Relaxed structures from a DFT study of these cases:
- the reaction Hf(CH3CN)* + CH3CN(g) → Hf(CH3CN)2* at a top Hf atom (originally bonded to 4 O and 3 Cl) on chlorinated monoclinic HfO2(-111), with 9.2 Cl per nm²
- the reaction Hf(CH3CN)2* + 4 Cl* → Hf vacancy + HfCl4(CH3CN)2(g) at a top Hf atom (originally bonded to 4 O and 3 Cl) on chlorinated monoclinic HfO2(-111), with 9.2 Cl per nm²
- the reaction Hf* + 4 Cl* → Hf vacancy + HfCl4(g) at a top Hf atom (originally bonded to 4 O and 3 Cl) on chlorinated monoclinic HfO2(-111), with 9.2 Cl per nm²
- the reaction Hf* + 4 Cl* + 2 CH3CN(g) → Hf vacancy + HfCl4(CH3CN)2(g) at a top Hf atom (originally bonded to 4 O and 3 Cl) on chlorinated monoclinic HfO2(-111), with 9.2 Cl per nm²
- a top Hf atom (originally bonded to 4 O and 3 Cl) carrying 1 CH3CN on chlorinated monoclinic HfO2(-111), with 9.2 Cl per nm²
- a top Hf atom (originally bonded to 4 O and 3 Cl) carrying 2 CH3CN on chlorinated monoclinic HfO2(-111), with 9.2 Cl per nm²

They can include metastable forms and reference structures, such as a clean host or a free molecule. Learned potentials proposed many of the starting structures, and made any amorphous part.

A slab (4 C, 24 Cl, 6 H, 36 Hf, 2 N and 60 O atoms), relaxed in r2SCAN+rVV10 with the first 42 atoms held:
132
Lattice="11.8704 0 0 -4.9449 11.0328 0 0 0 30" pbc="T T F"
Cl 4.511 2.11 6
Cl -1.092 5.788 6.001
Cl 5.171 9.465 6
Cl -0.351 2.509 6.469
Cl 5.913 6.187 6.468
Cl 0.31 9.863 6.469
Cl 7.944 3.608 6.684
Cl 2.34 7.286 6.684
Cl -3.265 10.963 6.684
Cl 7.888 0.628 6.99
Cl 2.283 4.305 6.99
Cl -3.322 7.982 6.99
O 10.39 0.469 8.192
Hf 9.594 2.335 8.177
O 4.785 4.146 8.191
Hf 3.989 6.012 8.177
O -0.821 7.824 8.192
Hf -1.616 9.69 8.177
Hf 3.752 2.41 8.281
Hf -1.853 6.087 8.281
Hf 4.413 9.765 8.281
O 4.139 0.48 8.472
O -1.466 4.158 8.473
O 4.799 7.835 8.473
Hf 6.124 0.074 8.667
Hf 0.519 3.752 8.666
Hf 6.784 7.429 8.666
O 1.78 2.051 8.759
O 8.045 5.729 8.76
O 2.44 9.406 8.759
Hf 0.452 0.42 8.874
Hf 6.717 4.098 8.874
Hf 1.112 7.775 8.874
O 5.896 2.092 9.122
O 0.29 5.77 9.121
O 6.556 9.447 9.121
O -0.585 2.196 9.509
O 5.681 5.873 9.509
O 0.076 9.551 9.509
O 8.383 2.891 9.671
O 2.777 6.569 9.671
O -2.828 10.246 9.671
O 3.733 2.921 10.349
O -1.835 6.594 10.346
O 4.445 10.253 10.402
O 6.619 0.165 10.716
O 0.97 3.866 10.745
O 7.284 7.549 10.739
O 0.235 0.316 10.998
O 6.501 3.948 10.963
O 0.886 7.665 10.972
Hf 5.439 2.004 11.218
Hf -0.15 5.711 11.256
Hf 6.125 9.36 11.298
O 4.199 0.411 11.49
O -1.438 4.089 11.566
O 4.928 7.721 11.585
Hf 0.402 9.656 11.639
Hf -0.295 2.331 11.656
Hf 8.482 3.452 11.742
O 4.009 5.373 11.712
Hf 5.939 5.88 11.656
Hf 2.911 7.183 11.694
Hf -2.692 10.856 11.684
O -1.543 9.079 11.806
Hf 8.388 0.064 11.934
O 9.667 1.697 11.929
Hf 2.763 3.813 11.921
Hf -2.796 7.48 11.867
O 8.042 5.538 12.299
O 2.447 9.192 12.291
O 1.725 1.883 12.359
O 7.199 1.886 12.449
O 1.595 5.656 12.473
O -3.958 9.327 12.525
O 4.449 2.855 12.754
O -1.099 6.578 12.803
O 5.176 10.212 12.908
O 5.897 4.999 13.633
O 0.566 10.192 13.637
O 3.29 7.301 13.737
O -0.144 2.876 13.781
O -2.371 10.99 13.796
O -3.173 7.364 13.934
O 8.502 3.504 13.952
O 2.673 4.036 14.046
O 3.108 11.021 14.038
Hf 7.796 5.519 14.371
O 0.798 7.494 14.352
Hf 1.494 1.676 14.464
Hf 2.212 9.006 14.492
Hf 4.617 3.432 14.643
O 0.246 0.017 14.659
Hf 7.637 1.812 14.717
Hf 2.194 5.968 14.704
Hf -3.467 9.323 14.708
O 5.666 1.663 14.814
Hf -1.13 7.065 14.757
Cl 6.113 7.887 14.782
O -1.478 9.016 14.824
Hf 5.16 10.668 14.89
Hf 4.28 0.014 15.013
O -2.111 5.249 14.957
O 9.714 1.564 15.234
O 3.332 1.882 15.238
Hf -1.377 3.424 15.335
O 3.755 9.529 15.798
O 2.635 7.412 16.127
Cl 6.721 4.255 16.264
Cl 0.274 5.509 16.342
Cl 3.646 4.802 16.565
Cl 0.768 9.751 16.619
Cl 0.597 2.425 16.654
Cl -3.066 7.412 16.715
Cl -2.543 10.683 16.814
Cl 7.451 1.349 17.103
Cl 6.083 9.933 17.275
Hf 3.895 8.22 17.354
Cl 9.744 3.688 17.67
N 5.605 6.987 18.003
H 8.108 5.224 18.643
C 6.463 6.481 18.576
N 3.508 9.925 18.731
Cl 2.749 7.159 19.193
C 7.508 5.848 19.317
C 3.508 10.881 19.364
H 9.038 1.81 19.545
H 8.154 6.614 19.748
C 8.5 1.059 20.131
H 7.071 5.231 20.104
H 7.482 1.41 20.307
H 9.003 0.879 21.082

A slab (4 C, 24 Cl, 6 H, 36 Hf, 2 N and 60 O atoms), relaxed in r2SCAN+rVV10 with the first 42 atoms held:
132
Lattice="11.8704 0 0 -4.9449 11.0328 0 0 0 30" pbc="T T F"
Cl 4.511 2.11 6
Cl -1.092 5.788 6.001
Cl 5.171 9.465 6
Cl -0.351 2.509 6.469
Cl 5.913 6.187 6.468
Cl 0.31 9.863 6.469
Cl 7.944 3.608 6.684
Cl 2.34 7.286 6.684
Cl -3.265 10.963 6.684
Cl 7.888 0.628 6.99
Cl 2.283 4.305 6.99
Cl -3.322 7.982 6.99
O 10.39 0.469 8.192
Hf 9.594 2.335 8.177
O 4.785 4.146 8.191
Hf 3.989 6.012 8.177
O -0.821 7.824 8.192
Hf -1.616 9.69 8.177
Hf 3.752 2.41 8.281
Hf -1.853 6.087 8.281
Hf 4.413 9.765 8.281
O 4.139 0.48 8.472
O -1.466 4.158 8.473
O 4.799 7.835 8.473
Hf 6.124 0.074 8.667
Hf 0.519 3.752 8.666
Hf 6.784 7.429 8.666
O 1.78 2.051 8.759
O 8.045 5.729 8.76
O 2.44 9.406 8.759
Hf 0.452 0.42 8.874
Hf 6.717 4.098 8.874
Hf 1.112 7.775 8.874
O 5.896 2.092 9.122
O 0.29 5.77 9.121
O 6.556 9.447 9.121
O -0.585 2.196 9.509
O 5.681 5.873 9.509
O 0.076 9.551 9.509
O 8.383 2.891 9.671
O 2.777 6.569 9.671
O -2.828 10.246 9.671
O -1.841 6.59 10.345
O 3.726 2.949 10.368
O 4.451 10.256 10.385
O 6.615 0.186 10.72
O 0.966 3.819 10.74
O 7.284 7.541 10.735
O 0.237 0.32 11.007
O 6.509 3.965 10.969
O 0.884 7.674 10.967
Hf 5.389 2.027 11.215
Hf -0.129 5.698 11.241
Hf 6.127 9.336 11.297
O 4.181 0.414 11.47
O -1.43 4.094 11.564
O 4.905 7.719 11.555
Hf 0.393 9.657 11.609
Hf -0.29 2.327 11.66
Hf 8.5 3.496 11.721
O 4.049 5.362 11.745
Hf 5.95 5.897 11.673
Hf 2.893 7.137 11.725
Hf -2.702 10.845 11.695
O -1.543 9.08 11.797
Hf 8.398 0.055 11.89
O 9.645 1.705 11.921
Hf -2.783 7.478 11.867
Hf 2.759 3.838 11.989
O 1.606 5.616 12.337
O 8.038 5.569 12.322
O 2.443 9.185 12.275
O 1.722 1.894 12.407
O 7.175 1.917 12.467
O -3.963 9.296 12.506
O 4.434 2.808 12.796
O -1.019 6.604 12.813
O 5.15 10.205 12.889
O 0.523 10.165 13.606
O 5.954 4.846 13.704
O -0.186 2.817 13.817
O 3.22 7.285 13.795
O -2.402 10.909 13.801
O 8.58 3.546 13.873
O -3.078 7.359 13.928
O 8.022 0.006 14
O 2.819 4.252 14.116
Hf 7.805 5.544 14.402
Hf 2.213 9.029 14.412
Hf 1.433 1.59 14.478
Hf 7.592 1.882 14.506
Cl 6.144 7.645 14.459
O 0.875 7.467 14.582
O -4.744 11.007 14.567
Hf 4.628 3.429 14.689
Hf -3.5 9.258 14.732
Hf -1.084 7.032 14.768
O -1.486 8.97 14.933
Hf 5.104 10.718 14.855
O 5.702 1.598 14.969
O -2.099 5.245 15.009
Hf -0.685 11.02 15.004
O 3.3 1.856 15.145
Hf 2.356 6.058 15.121
O 9.534 1.593 15.287
Hf -1.423 3.404 15.373
O 3.846 9.366 15.603
Cl 6.899 3.891 16.262
Cl 0.265 5.448 16.448
O 2.869 7.337 16.488
Cl 0.866 9.857 16.563
Cl 0.54 2.33 16.671
Cl 8.569 7.29 16.672
Cl 3.755 4.557 16.792
Cl -2.536 10.689 16.821
Cl 6.284 9.756 16.942
Hf 3.796 8.727 17.594
Cl 9.72 3.594 17.712
Cl 8.344 0.189 17.832
N 5.246 7.093 18.112
C 5.973 6.344 18.589
H 7.8 5.353 18.661
H 6.403 4.426 19.245
C 6.864 5.415 19.221
Cl 2.202 8.226 19.291
H 10.55 1.356 19.643
N 5.04 9.394 19.606
C 5.514 10.374 19.979
H 0.225 0.616 20.126
H 7.068 5.753 20.238
C 11.02 0.622 20.307
H 10.819 0.886 21.345

A slab (4 C, 24 Cl, 6 H, 36 Hf, 2 N and 60 O atoms), relaxed in r2SCAN+rVV10 with the first 42 atoms held:
132
Lattice="11.8704 0 0 -4.9449 11.0328 0 0 0 30" pbc="T T F"
Cl 4.511 2.11 6
Cl -1.092 5.788 6.001
Cl 5.171 9.465 6
Cl -0.351 2.509 6.469
Cl 5.913 6.187 6.468
Cl 0.31 9.863 6.469
Cl 7.944 3.608 6.684
Cl 2.34 7.286 6.684
Cl -3.265 10.963 6.684
Cl 7.888 0.628 6.99
Cl 2.283 4.305 6.99
Cl -3.322 7.982 6.99
O 10.39 0.469 8.192
Hf 9.594 2.335 8.177
O 4.785 4.146 8.191
Hf 3.989 6.012 8.177
O -0.821 7.824 8.192
Hf -1.616 9.69 8.177
Hf 3.752 2.41 8.281
Hf -1.853 6.087 8.281
Hf 4.413 9.765 8.281
O 4.139 0.48 8.472
O -1.466 4.158 8.473
O 4.799 7.835 8.473
Hf 6.124 0.074 8.667
Hf 0.519 3.752 8.666
Hf 6.784 7.429 8.666
O 1.78 2.051 8.759
O 8.045 5.729 8.76
O 2.44 9.406 8.759
Hf 0.452 0.42 8.874
Hf 6.717 4.098 8.874
Hf 1.112 7.775 8.874
O 5.896 2.092 9.122
O 0.29 5.77 9.121
O 6.556 9.447 9.121
O -0.585 2.196 9.509
O 5.681 5.873 9.509
O 0.076 9.551 9.509
O 8.383 2.891 9.671
O 2.777 6.569 9.671
O -2.828 10.246 9.671
O -1.841 6.59 10.345
O 3.726 2.95 10.368
O 4.451 10.256 10.386
O 6.615 0.186 10.721
O 0.967 3.819 10.74
O 7.284 7.541 10.735
O 0.237 0.32 11.007
O 6.509 3.965 10.969
O 0.884 7.674 10.967
Hf 5.389 2.027 11.215
Hf -0.129 5.698 11.241
Hf 6.127 9.335 11.297
O 4.18 0.414 11.47
O -1.429 4.094 11.564
O 4.905 7.719 11.554
Hf 0.392 9.657 11.608
Hf -0.29 2.326 11.659
Hf 8.501 3.496 11.721
O 4.05 5.362 11.747
Hf 5.95 5.897 11.673
Hf 2.893 7.137 11.724
Hf -2.703 10.845 11.695
O -1.544 9.08 11.797
Hf 8.399 0.055 11.89
O 9.645 1.705 11.921
Hf -2.783 7.478 11.867
Hf 2.76 3.837 11.988
O 1.606 5.616 12.337
O 8.038 5.569 12.322
O 2.443 9.185 12.275
O 1.722 1.893 12.407
O 7.176 1.918 12.467
O -3.964 9.296 12.507
O 4.432 2.806 12.795
O -1.017 6.605 12.813
O 5.149 10.204 12.891
O 0.521 10.165 13.605
O 5.955 4.84 13.706
O -0.186 2.817 13.816
O 3.22 7.284 13.795
O -2.402 10.908 13.801
O 8.583 3.546 13.873
O -3.076 7.36 13.927
O 8.021 0.006 14.002
O 2.819 4.251 14.116
Hf 7.806 5.545 14.403
Hf 2.213 9.031 14.41
Hf 1.433 1.59 14.478
Hf 7.592 1.883 14.505
Cl 6.143 7.636 14.454
O 0.876 7.468 14.584
O -4.745 11.007 14.566
Hf 4.63 3.428 14.688
Hf -3.5 9.257 14.732
Hf -1.083 7.032 14.767
O -1.486 8.97 14.934
Hf 5.104 10.718 14.857
O 5.702 1.598 14.968
O -2.099 5.246 15.008
Hf -0.686 11.02 15.004
O 3.299 1.854 15.145
Hf 2.356 6.056 15.118
O 9.534 1.593 15.286
Hf -1.424 3.404 15.37
O 3.849 9.359 15.599
Cl 6.902 3.889 16.262
Cl 0.266 5.446 16.445
O 2.873 7.33 16.492
Cl 0.87 9.861 16.564
Cl 0.537 2.327 16.67
Cl 8.567 7.288 16.671
Cl 3.756 4.554 16.791
Cl -2.536 10.688 16.822
Cl 6.288 9.747 16.937
Hf 3.803 8.718 17.589
Cl 9.721 3.598 17.711
Cl 8.36 0.186 17.828
N 5.25 7.082 18.106
C 5.977 6.334 18.585
H 7.806 5.348 18.661
H 6.409 4.415 19.235
C 6.867 5.404 19.217
Cl 2.21 8.232 19.294
N 5.046 9.383 19.6
H 10.586 1.338 19.651
C 5.496 10.363 20.001
H 7.066 5.74 20.236
H 0.193 0.597 20.315
C 10.975 0.611 20.372
H 10.659 0.89 21.376

A slab (4 C, 24 Cl, 6 H, 36 Hf, 2 N and 60 O atoms), relaxed in r2SCAN+rVV10 with the first 42 atoms held:
132
Lattice="11.8704 0 0 -4.9449 11.0328 0 0 0 30" pbc="T T F"
Cl 4.511 2.11 6
Cl -1.092 5.788 6.001
Cl 5.171 9.465 6
Cl -0.351 2.509 6.469
Cl 5.913 6.187 6.468
Cl 0.31 9.863 6.469
Cl 7.944 3.608 6.684
Cl 2.34 7.286 6.684
Cl -3.265 10.963 6.684
Cl 7.888 0.628 6.99
Cl 2.283 4.305 6.99
Cl -3.322 7.982 6.99
O 10.39 0.469 8.192
Hf 9.594 2.335 8.177
O 4.785 4.146 8.191
Hf 3.989 6.012 8.177
O -0.821 7.824 8.192
Hf -1.616 9.69 8.177
Hf 3.752 2.41 8.281
Hf -1.853 6.087 8.281
Hf 4.413 9.765 8.281
O 4.139 0.48 8.472
O -1.466 4.158 8.473
O 4.799 7.835 8.473
Hf 6.124 0.074 8.667
Hf 0.519 3.752 8.666
Hf 6.784 7.429 8.666
O 1.78 2.051 8.759
O 8.045 5.729 8.76
O 2.44 9.406 8.759
Hf 0.452 0.42 8.874
Hf 6.717 4.098 8.874
Hf 1.112 7.775 8.874
O 5.896 2.092 9.122
O 0.29 5.77 9.121
O 6.556 9.447 9.121
O -0.585 2.196 9.509
O 5.681 5.873 9.509
O 0.076 9.551 9.509
O 8.383 2.891 9.671
O 2.777 6.569 9.671
O -2.828 10.246 9.671
O 3.764 2.921 10.349
O -1.875 6.58 10.417
O 4.448 10.294 10.386
O 6.617 0.187 10.731
O 0.99 3.858 10.726
O 7.291 7.546 10.76
O 0.234 0.277 10.995
O 6.493 3.984 10.964
O 0.885 7.647 10.995
Hf 5.472 2.002 11.225
Hf -0.183 5.7 11.255
Hf 6.102 9.382 11.282
O 4.849 7.766 11.391
O 4.209 0.401 11.496
O -1.412 4.09 11.543
Hf -0.28 2.297 11.639
Hf 5.979 5.972 11.568
Hf 8.502 3.489 11.744
Hf 2.919 7.199 11.71
Hf 0.394 9.646 11.654
Hf -2.675 10.809 11.685
O 4.061 5.372 11.849
O -1.557 9.029 11.821
Hf 8.387 0.109 11.941
O 9.671 1.703 11.867
Hf 2.79 3.769 11.897
Hf -2.815 7.423 12.025
O 1.779 1.817 12.278
O 2.468 9.215 12.264
O 7.225 1.973 12.442
O 7.943 5.506 12.394
O 1.58 5.57 12.457
O -3.959 9.27 12.569
O 4.496 2.869 12.771
O -1.074 6.565 12.908
O 5.166 10.195 12.893
O -0.183 2.71 13.674
O 0.482 9.989 13.656
O 3.055 7.239 13.751
O -2.295 10.947 13.816
O 8.853 3.543 13.918
O 8.033 0.097 14.018
O 2.538 3.72 14.024
Cl 5.798 6.793 13.964
O -3.208 7.342 14.178
Hf 1.541 1.667 14.394
Hf 1.933 5.695 14.515
Hf 2.266 9.027 14.458
O 0.258 0.09 14.568
O 6.44 3.848 14.579
Hf 7.801 5.381 14.614
O 5.634 1.382 14.738
Hf 7.596 1.993 14.719
Hf 4.546 3.127 14.717
Hf -3.436 9.37 14.684
Hf -1.051 6.898 14.925
Hf 5.096 10.697 14.853
O 0.132 5.046 15.024
O 0.938 7.462 14.975
O -1.48 8.89 15.067
Hf -1.285 3.506 15.206
Hf -0.631 10.868 15.152
O 9.642 1.594 15.389
O 3.317 1.704 15.464
O -2.255 5.31 15.453
O 3.879 9.297 15.52
Cl 3.701 5.132 16.267
Cl 6.565 8.985 16.28
Cl 0.609 2.432 16.592
Cl 1.114 10.001 16.68
Cl 7.077 5.818 16.894
Cl -2.525 10.521 16.991
Cl 7.204 2.28 17.101
Cl -0.651 7.033 17.585
Cl 10.058 3.817 17.945
H 3.063 2.378 17.982
H 4.082 3.576 18.827
C 3.175 2.972 18.894
H 6.183 7.499 18.937
C 2.024 3.816 19.043
H 7.183 8.945 19.139
N 1.084 4.466 19.174
Hf -0.887 5.476 19.52
C 6.914 7.986 19.585
N -2.831 6.529 19.73
C 8.086 7.167 19.661
H 3.242 2.301 19.752
H 6.501 8.139 20.583
Cl 0.27 7.06 20.82
Cl -1.473 4.069 21.303

A slab (4 C, 24 Cl, 6 H, 36 Hf, 2 N and 60 O atoms), relaxed in r2SCAN+rVV10 with the first 42 atoms held:
132
Lattice="11.8704 0 0 -4.9449 11.0328 0 0 0 30" pbc="T T F"
Cl 4.511 2.11 6
Cl -1.092 5.788 6.001
Cl 5.171 9.465 6
Cl -0.351 2.509 6.469
Cl 5.913 6.187 6.468
Cl 0.31 9.863 6.469
Cl 7.944 3.608 6.684
Cl 2.34 7.286 6.684
Cl -3.265 10.963 6.684
Cl 7.888 0.628 6.99
Cl 2.283 4.305 6.99
Cl -3.322 7.982 6.99
O 10.39 0.469 8.192
Hf 9.594 2.335 8.177
O 4.785 4.146 8.191
Hf 3.989 6.012 8.177
O -0.821 7.824 8.192
Hf -1.616 9.69 8.177
Hf 3.752 2.41 8.281
Hf -1.853 6.087 8.281
Hf 4.413 9.765 8.281
O 4.139 0.48 8.472
O -1.466 4.158 8.473
O 4.799 7.835 8.473
Hf 6.124 0.074 8.667
Hf 0.519 3.752 8.666
Hf 6.784 7.429 8.666
O 1.78 2.051 8.759
O 8.045 5.729 8.76
O 2.44 9.406 8.759
Hf 0.452 0.42 8.874
Hf 6.717 4.098 8.874
Hf 1.112 7.775 8.874
O 5.896 2.092 9.122
O 0.29 5.77 9.121
O 6.556 9.447 9.121
O -0.585 2.196 9.509
O 5.681 5.873 9.509
O 0.076 9.551 9.509
O 8.383 2.891 9.671
O 2.777 6.569 9.671
O -2.828 10.246 9.671
O 3.771 2.92 10.385
O -1.868 6.588 10.416
O 4.45 10.29 10.4
O 6.622 0.202 10.745
O 1.007 3.857 10.735
O 7.291 7.553 10.751
O 0.23 0.275 10.998
O 6.496 3.972 10.975
O 0.882 7.646 10.988
Hf 5.438 2.025 11.286
Hf -0.182 5.704 11.272
Hf 6.118 9.365 11.282
O 4.847 7.766 11.373
O 4.199 0.397 11.48
O -1.423 4.092 11.484
Hf -0.273 2.31 11.615
Hf 5.99 5.969 11.559
Hf 0.381 9.655 11.624
Hf 8.515 3.501 11.717
Hf 2.928 7.186 11.681
Hf -2.681 10.811 11.678
O 4.067 5.375 11.847
O -1.556 9.035 11.827
O 9.675 1.691 11.85
Hf 8.403 0.086 11.951
Hf 2.837 3.749 11.977
Hf -2.786 7.399 12.041
O 2.435 9.215 12.237
O 1.771 1.821 12.294
O 7.94 5.529 12.376
O 7.249 1.942 12.49
O 1.601 5.576 12.451
O -3.961 9.265 12.56
O 4.503 2.825 12.882
O -1.073 6.547 12.926
O 5.142 10.115 12.933
O -0.143 2.827 13.617
O 3.037 7.31 13.732
O 0.486 10.036 13.658
O 8.846 3.609 13.813
O -2.318 10.964 13.782
Cl 5.789 6.768 13.917
O 2.543 3.767 14.119
O 3.065 11.009 14.086
O -3.191 7.348 14.207
Hf 1.493 1.708 14.383
Hf 2.184 9.026 14.375
Hf 1.881 5.73 14.491
O 0.223 0.113 14.551
Hf 7.615 2.007 14.601
O 6.443 3.816 14.571
Hf 7.782 5.367 14.627
Hf -3.417 9.374 14.645
O 9.741 1.552 14.927
Hf 5.143 10.678 14.876
O 5.718 1.378 14.979
Hf 4.543 3.186 15.029
O 0.913 7.535 14.999
O -1.457 8.957 15.019
Hf -1.347 3.532 15.111
O 0.108 5.1 15.086
Hf -1.09 6.936 15.063
Hf -0.691 10.927 15.123
O 3.252 1.673 15.36
O -2.281 5.302 15.458
O 3.664 9.259 15.843
Cl 3.689 5.502 16.147
Cl 6.537 8.836 16.076
Cl 0.419 2.521 16.636
Cl 8.408 2.966 16.835
Cl 6.99 5.887 16.856
Cl 1.031 10.023 16.877
Cl -2.636 10.546 16.909
Cl 4.949 2.948 17.457
Cl -1.107 7.122 17.538
Cl 9.955 0.179 17.659
Hf 3.376 9.446 17.811
H 0.688 4.929 18.04
N 2.413 7.501 18.269
C 1.96 6.471 18.508
H 2.276 4.442 18.704
H 8.107 7.846 18.738
C 1.455 5.162 18.78
N 5.038 8.325 18.752
C 6.077 7.964 19.092
C 7.388 7.588 19.524
H 7.433 6.509 19.677
H 1.006 5.136 19.774
Cl 2.522 10.346 19.823
H 7.631 8.122 20.444

A slab (4 C, 24 Cl, 6 H, 36 Hf, 2 N and 60 O atoms), relaxed in r2SCAN+rVV10 with the first 42 atoms held:
132
Lattice="11.8704 0 0 -4.9449 11.0328 0 0 0 30" pbc="T T F"
Cl 4.511 2.11 6
Cl -1.092 5.788 6.001
Cl 5.171 9.465 6
Cl -0.351 2.509 6.469
Cl 5.913 6.187 6.468
Cl 0.31 9.863 6.469
Cl 7.944 3.608 6.684
Cl 2.34 7.286 6.684
Cl -3.265 10.963 6.684
Cl 7.888 0.628 6.99
Cl 2.283 4.305 6.99
Cl -3.322 7.982 6.99
O 10.39 0.469 8.192
Hf 9.594 2.335 8.177
O 4.785 4.146 8.191
Hf 3.989 6.012 8.177
O -0.821 7.824 8.192
Hf -1.616 9.69 8.177
Hf 3.752 2.41 8.281
Hf -1.853 6.087 8.281
Hf 4.413 9.765 8.281
O 4.139 0.48 8.472
O -1.466 4.158 8.473
O 4.799 7.835 8.473
Hf 6.124 0.074 8.667
Hf 0.519 3.752 8.666
Hf 6.784 7.429 8.666
O 1.78 2.051 8.759
O 8.045 5.729 8.76
O 2.44 9.406 8.759
Hf 0.452 0.42 8.874
Hf 6.717 4.098 8.874
Hf 1.112 7.775 8.874
O 5.896 2.092 9.122
O 0.29 5.77 9.121
O 6.556 9.447 9.121
O -0.585 2.196 9.509
O 5.681 5.873 9.509
O 0.076 9.551 9.509
O 8.383 2.891 9.671
O 2.777 6.569 9.671
O -2.828 10.246 9.671
O 3.766 2.924 10.354
O -1.876 6.587 10.425
O 4.45 10.292 10.387
O 6.618 0.19 10.729
O 0.992 3.858 10.725
O 7.291 7.549 10.761
O 0.235 0.27 10.995
O 6.492 3.984 10.966
O 0.882 7.648 10.996
Hf 5.469 2.004 11.227
Hf -0.19 5.704 11.266
Hf 6.107 9.374 11.28
O 4.848 7.764 11.392
O 4.207 0.402 11.487
O -1.418 4.089 11.525
Hf -0.276 2.288 11.609
Hf 5.982 5.973 11.574
Hf 8.498 3.499 11.743
Hf 2.919 7.197 11.708
Hf 0.392 9.648 11.651
Hf -2.673 10.806 11.69
O -1.554 9.029 11.83
Hf 8.387 0.109 11.94
O 9.673 1.702 11.87
Hf 2.787 3.768 11.904
O 4.063 5.371 11.859
Hf -2.81 7.41 12.046
O 1.781 1.816 12.282
O 2.464 9.215 12.261
O 7.22 1.971 12.448
O 7.938 5.515 12.403
O 1.582 5.575 12.456
O -3.956 9.258 12.584
O 4.496 2.855 12.789
O -1.086 6.553 12.927
O 5.165 10.184 12.892
O -0.151 2.748 13.619
O 0.498 10.033 13.651
O 3.042 7.252 13.754
O -2.301 10.969 13.811
O 8.843 3.552 13.885
O 8.03 0.089 14.019
O 2.531 3.733 14.027
Cl 5.803 6.801 13.968
O -3.195 7.323 14.231
Hf 1.537 1.683 14.406
Hf 1.928 5.708 14.518
Hf 2.252 9.036 14.453
O 0.257 0.11 14.56
O 6.443 3.849 14.601
Hf 7.61 1.996 14.708
Hf 4.539 3.151 14.734
Hf 7.801 5.383 14.677
Hf -3.426 9.373 14.692
O 5.652 1.414 14.85
Hf 5.112 10.682 14.842
O 0.117 5.073 14.984
Hf -1.064 6.895 14.983
O 0.932 7.476 15.018
O -1.462 8.915 15
Hf -1.272 3.49 15.091
Hf -0.643 10.888 15.141
O 9.685 1.588 15.305
O 3.302 1.722 15.451
O -2.25 5.238 15.533
O 3.86 9.299 15.538
Cl 3.679 5.124 16.274
Cl 6.571 9.017 16.29
Cl 0.491 2.542 16.625
Cl 1.107 10.017 16.695
Cl 7.059 5.862 16.906
Cl -2.534 10.543 16.942
Cl 7.502 2.362 17.115
H 4.095 8.339 17.361
Cl -1.168 7.227 17.548
H 4.757 6.986 18.308
C 4.107 7.862 18.35
C 2.77 7.489 18.702
H 5.561 0.931 18.948
N 1.689 7.215 18.981
H 3.785 0.977 19.069
H 4.493 8.566 19.09
Cl -0.08 4.522 19.502
C 4.702 0.646 19.56
C -0.276 10.25 19.708
N -0.296 9.108 19.828
Hf -0.36 6.81 19.931
H 4.782 1.117 20.54
Cl -2.559 6.947 20.705
Cl 0.768 6.978 21.976

A molecule (4 C, 4 Cl, 6 H, 1 Hf and 2 N atoms), relaxed in r2SCAN+rVV10:
17
pbc="F F F"
Hf 1.075 -0.003 1.758
Cl 0.81 1.359 3.651
Cl 2.293 1.561 0.404
Cl -0.683 -1.565 2.237
Cl 2.884 -1.371 2.364
N 1.017 -1.14 -0.285
C 1.148 -1.801 -1.213
C 1.33 -2.64 -2.368
H 2.126 -3.358 -2.167
H 1.607 -2.033 -3.23
H 0.409 -3.18 -2.585
N -0.719 1.14 0.789
C -1.603 1.804 0.481
C -2.71 2.645 0.11
H -2.34 3.595 -0.276
H -3.332 2.832 0.986
H -3.311 2.155 -0.655
